Relaxed structures: Cd(0001) on Ti-ended Ti2SC(0001) (211 MAX structure)

The metal film is strained to fit the substrate, and the learned potential PET-MAD placed it. DFT then relaxed the substrate's upper half and the film's two nearest planes, with the rest of the film rigid.

The strained film alone (48 Cd atoms), relaxed in r2SCAN+rVV10:
48
Lattice="-4.7932 2.7673 0 -7.9886 -13.8367 0 0 0 31.9499" pbc="T T F"
Cd -8.394 -13.479 18.148
Cd -10.807 -12.101 18.108
Cd -8.276 -10.503 18.104
Cd -10.652 -9.066 18.126
Cd -5.729 -8.848 18.107
Cd -8.143 -7.49 18.081
Cd -5.622 -5.879 18.111
Cd -8.013 -4.484 18.052
Cd -5.475 -2.89 18.08
Cd -2.96 -1.262 18.092
Cd -5.343 0.131 18.122
Cd -3.079 -4.261 18.155
Cd -7.342 -11.589 20.942
Cd -9.733 -10.202 20.922
Cd -7.195 -8.588 20.902
Cd -9.587 -7.186 20.932
Cd -4.669 -6.975 20.911
Cd -7.06 -5.603 20.874
Cd -4.531 -3.986 20.947
Cd -6.929 -2.607 20.906
Cd -2.035 -2.363 20.895
Cd -4.423 -0.969 20.909
Cd -1.889 0.634 20.926
Cd -4.294 2.021 20.932
Cd -8.257 -13.176 23.639
Cd -10.653 -11.793 23.639
Cd -8.124 -10.179 23.639
Cd -10.52 -8.795 23.639
Cd -5.594 -8.564 23.639
Cd -7.99 -7.181 23.639
Cd -5.461 -5.566 23.639
Cd -7.857 -4.183 23.639
Cd -2.931 -3.952 23.639
Cd -5.327 -2.568 23.639
Cd -2.798 -0.954 23.639
Cd -5.194 0.43 23.639
Cd -7.369 -11.639 26.424
Cd -9.766 -10.255 26.424
Cd -7.236 -8.641 26.424
Cd -9.632 -7.258 26.424
Cd -4.706 -7.027 26.424
Cd -7.103 -5.643 26.424
Cd -4.573 -4.029 26.424
Cd -6.97 -2.645 26.424
Cd -2.043 -2.415 26.424
Cd -4.44 -1.031 26.424
Cd -1.91 0.583 26.424
Cd -4.307 1.967 26.424

The substrate's slab alone (20 C, 20 S and 40 Ti atoms), relaxed in r2SCAN+rVV10:
80
Lattice="-4.7932 2.7673 0 -7.9886 -13.8367 0 0 0 31.9499" pbc="T T F"
S -11.184 -10.147 5.5
S -7.989 -10.147 5.5
S -9.587 -7.38 5.5
S -6.391 -7.38 5.5
S -7.989 -4.612 5.5
S -4.793 -4.612 5.5
S -6.391 -1.845 5.5
S -3.196 -1.845 5.5
S -4.793 0.923 5.5
S -1.598 0.922 5.5
Ti -7.99 -11.992 7.005
Ti -9.587 -9.224 7.005
Ti -6.392 -9.224 7.005
Ti -7.99 -6.457 7.005
Ti -4.794 -6.457 7.005
Ti -6.392 -3.69 7.005
Ti -3.196 -3.69 7.005
Ti -4.794 -0.922 7.005
Ti -1.599 -0.922 7.005
Ti -3.196 1.845 7.005
C -9.587 -11.069 8.258
C -6.391 -11.069 8.258
C -7.989 -8.302 8.258
C -4.793 -8.302 8.258
C -6.391 -5.535 8.258
C -3.196 -5.535 8.258
C -4.793 -2.767 8.258
C -1.598 -2.767 8.258
C -3.196 0 8.258
C 0 0 8.258
Ti -11.184 -10.147 9.351
Ti -7.989 -10.147 9.351
Ti -9.586 -7.379 9.351
Ti -6.391 -7.38 9.351
Ti -7.989 -4.612 9.351
Ti -4.793 -4.612 9.351
Ti -6.391 -1.845 9.351
Ti -3.195 -1.845 9.351
Ti -4.793 0.922 9.351
Ti -1.598 0.923 9.351
S -7.989 -11.992 11.041
S -9.586 -9.224 11.041
S -6.391 -9.224 11.041
S -7.989 -6.457 11.041
S -4.793 -6.457 11.041
S -6.391 -3.69 11.041
S -3.195 -3.69 11.041
S -4.793 -0.922 11.041
S -1.598 -0.922 11.041
S -3.195 1.845 11.041
Ti -11.184 -10.147 12.718
Ti -7.989 -10.147 12.718
Ti -9.586 -7.38 12.718
Ti -6.391 -7.38 12.718
Ti -7.989 -4.612 12.718
Ti -4.793 -4.612 12.718
Ti -6.391 -1.845 12.718
Ti -3.195 -1.845 12.718
Ti -4.793 0.922 12.718
Ti -1.598 0.922 12.718
C -9.586 -11.07 13.901
C -6.391 -11.07 13.901
C -7.989 -8.302 13.901
C -4.793 -8.302 13.901
C -6.391 -5.535 13.901
C -3.195 -5.535 13.901
C -4.793 -2.768 13.901
C -1.598 -2.768 13.901
C -3.195 0 13.901
C 0 0 13.901
Ti -7.989 -11.992 14.904
Ti -9.587 -9.225 14.904
Ti -6.391 -9.225 14.904
Ti -7.989 -6.457 14.904
Ti -4.794 -6.458 14.904
Ti -6.391 -3.69 14.904
Ti -3.196 -3.69 14.904
Ti -4.794 -0.923 14.904
Ti -1.598 -0.923 14.904
Ti -3.196 1.844 14.904

The strained film alone (48 Cd atoms), relaxed in r2SCAN+rVV10:
48
Lattice="-4.7932 2.7673 0 -7.9886 -13.8367 0 0 0 31.9499" pbc="T T F"
Cd -8.502 -12.64 17.235
Cd -10.898 -11.256 17.235
Cd -8.369 -9.642 17.235
Cd -10.765 -8.258 17.235
Cd -5.839 -8.027 17.235
Cd -8.236 -6.644 17.235
Cd -5.706 -5.03 17.235
Cd -8.102 -3.646 17.235
Cd -3.176 -3.415 17.235
Cd -5.573 -2.032 17.235
Cd -3.043 -0.417 17.235
Cd -5.44 0.966 17.235
Cd -10.02 -12.501 20.046
Cd -12.416 -11.117 20.046
Cd -7.49 -10.886 20.046
Cd -9.886 -9.503 20.046
Cd -7.357 -7.889 20.046
Cd -9.753 -6.505 20.046
Cd -4.827 -6.274 20.046
Cd -7.224 -4.891 20.046
Cd -4.694 -3.276 20.046
Cd -7.09 -1.893 20.046
Cd -2.164 -1.662 20.046
Cd -4.561 -0.278 20.046
Cd -8.448 -12.547 22.765
Cd -10.845 -11.163 22.765
Cd -8.315 -9.549 22.765
Cd -10.712 -8.165 22.765
Cd -5.785 -7.935 22.765
Cd -8.182 -6.551 22.765
Cd -5.652 -4.937 22.765
Cd -8.049 -3.553 22.765
Cd -3.123 -3.322 22.765
Cd -5.519 -1.939 22.765
Cd -2.989 -0.324 22.765
Cd -5.386 1.059 22.765
Cd -7.561 -11.01 25.551
Cd -9.957 -9.626 25.551
Cd -7.428 -8.012 25.551
Cd -9.824 -6.628 25.551
Cd -4.898 -6.397 25.551
Cd -7.294 -5.014 25.551
Cd -4.765 -3.399 25.551
Cd -7.161 -2.016 25.551
Cd -2.235 -1.785 25.551
Cd -4.632 -0.401 25.551
Cd -2.102 1.213 25.551
Cd -4.498 2.597 25.551
